Relaxed structures: I41md NbAs(001) on Pn-3m Ag2O(100)

2 cells of NbAs(001) on 1 of Ag2O(100), with [110] along [010]; the film is strained by −3.2% and −3.2% in the plane and +3.6% along its normal. The learned potential PET-MAD placed the film on the substrate, for up to three pairs of terminations. DFT then relaxed up to 6 Å on each side of the interface, with the rest of the substrate held and the rest of the film rigid, and the same atoms of each slab alone.

The interface (20 Ag, 8 As, 8 Nb and 10 O atoms), relaxed in r2SCAN+rVV10:
46
Lattice="4.7286 0 0 0 4.7286 0 0 0 48" pbc="T T F"
Ag 3.579 1.167 7.316
O 2.055 2.689 7.543
Ag 1.121 1.397 8.814
Ag 3.346 3.624 8.814
O 0.004 0.011 9.903
Ag 3.56 1.176 11.134
Ag 1.177 3.559 11.118
O 2.364 2.364 12.313
Ag 1.182 1.182 13.495
Ag 3.546 3.546 13.495
O 0 0 14.677
Ag 3.546 1.182 15.859
Ag 1.182 3.546 15.859
O 2.364 2.364 17.041
Ag 1.182 1.182 18.223
Ag 3.546 3.546 18.223
O 0 0 19.405
Ag 3.546 1.182 20.588
Ag 1.182 3.546 20.588
O 2.364 2.364 21.77
Ag 1.182 1.182 22.952
Ag 3.546 3.546 22.952
O 0 0 24.134
Ag 1.194 3.454 25.235
Ag 3.478 1.095 25.347
O 2.259 2.247 26.513
Ag 0.881 0.765 27.442
Ag 3.869 3.5 27.363
Ag 1.457 3.188 28.683
O 3.045 1.559 29.284
Nb 1.89 0.555 30.576
Nb 4.062 2.721 30.566
As 4.224 0.389 31.671
As 1.725 2.89 31.693
Nb 0.614 1.634 33.659
Nb 2.979 4 33.66
As 2.979 1.635 34.705
As 0.614 3.999 34.711
Nb 4.161 0.452 36.705
Nb 1.797 2.817 36.705
As 1.797 0.454 37.74
As 4.161 2.818 37.74
Nb 2.978 1.638 39.739
Nb 0.614 4.003 39.739
As 0.612 1.639 40.75
As 2.976 4.003 40.75

The strained slab of I41md NbAs(001) alone (8 As and 8 Nb atoms), relaxed in r2SCAN+rVV10:
16
Lattice="4.7286 0 0 0 4.7286 0 0 0 23.04" pbc="T T F"
Nb 1.805 0.436 6.487
Nb 4.169 2.8 6.487
As 4.169 0.436 7.419
As 1.804 2.8 7.419
Nb 0.622 1.618 9.398
Nb 2.987 3.982 9.398
As 2.987 1.618 10.447
As 0.622 3.982 10.447
Nb 4.169 0.436 12.431
Nb 1.805 2.8 12.431
As 1.804 0.437 13.466
As 4.169 2.801 13.466
Nb 2.986 1.622 15.465
Nb 0.621 3.986 15.465
As 0.619 1.622 16.476
As 2.984 3.986 16.476
